Relaxed point defects in TaGe (P213)

Each is one defect in a periodic cell, named by the atoms that it adds and removes. Nearby atoms may have rearranged, and its site needn't be the most stable one. Unless it was free, the lattice is the bulk crystal's, which may come from another functional.

One interstitial Zn atom (Ge32Ta32Zn), relaxed in r2SCAN with the lattice free:
65
Lattice="10.2641 -0.0236 -0.0236 -0.0237 10.2641 -0.0236 -0.0236 -0.0236 10.2641" pbc="T T T"
Ge 8.195 4.589 0.442
Ta 5.732 5.662 0.443
Ge 8.166 9.737 0.439
Ge 3.013 9.775 0.436
Ta 5.697 0.543 0.538
Ge 3.044 4.635 0.492
Ta 0.544 5.695 0.54
Ta 0.556 0.554 0.551
Ta 4.568 3.081 1.865
Ta 9.662 8.233 1.924
Ta 4.524 8.326 1.903
Ge 7.213 2.021 2.028
Ge 2.054 2.052 2.049
Ta 9.677 3.1 1.982
Ge 2.033 7.211 2.018
Ge 7.186 7.185 1.985
Ge 4.697 5.878 2.779
Ge 9.777 0.439 3.008
Ge 4.637 0.495 3.039
Ge 9.683 5.607 2.995
Ta 7.072 4.508 3.07
Ta 1.87 4.565 3.078
Ta 1.987 9.675 3.097
Ta 7.102 9.65 3.083
Zn 4.208 4.206 4.203
Ta 8.329 1.905 4.519
Ta 3.075 7.069 4.505
Ta 8.2 7.08 4.514
Ta 3.083 1.868 4.562
Ge 0.497 3.042 4.632
Ge 0.448 8.193 4.586
Ge 5.579 8.154 4.57
Ge 5.88 2.782 4.691
Ge 8.157 4.573 5.574
Ge 3 9.681 5.604
Ge 8.156 9.705 5.572
Ta 5.664 0.446 5.727
Ta 0.545 0.541 5.692
Ta 0.449 5.73 5.659
Ta 5.712 5.71 5.707
Ge 2.784 4.694 5.875
Ta 4.511 3.073 7.066
Ta 9.652 3.086 7.097
Ta 4.519 8.198 7.077
Ta 9.655 8.215 7.073
Ge 2.023 2.031 7.208
Ge 7.188 1.988 7.181
Ge 1.991 7.184 7.182
Ge 7.176 7.174 7.171
Ge 4.591 0.445 8.19
Ge 9.739 0.442 8.16
Ta 7.082 4.517 8.195
Ge 4.575 5.577 8.151
Ge 9.707 5.575 8.151
Ta 1.929 9.66 8.23
Ta 7.078 9.653 8.212
Ta 1.908 4.522 8.324
Ta 3.089 7.1 9.647
Ta 8.218 7.076 9.65
Ta 8.235 1.927 9.657
Ta 3.103 1.984 9.672
Ge 5.61 2.998 9.678
Ge 0.445 8.163 9.734
Ge 5.578 8.154 9.702
Ge 0.441 3.011 9.772
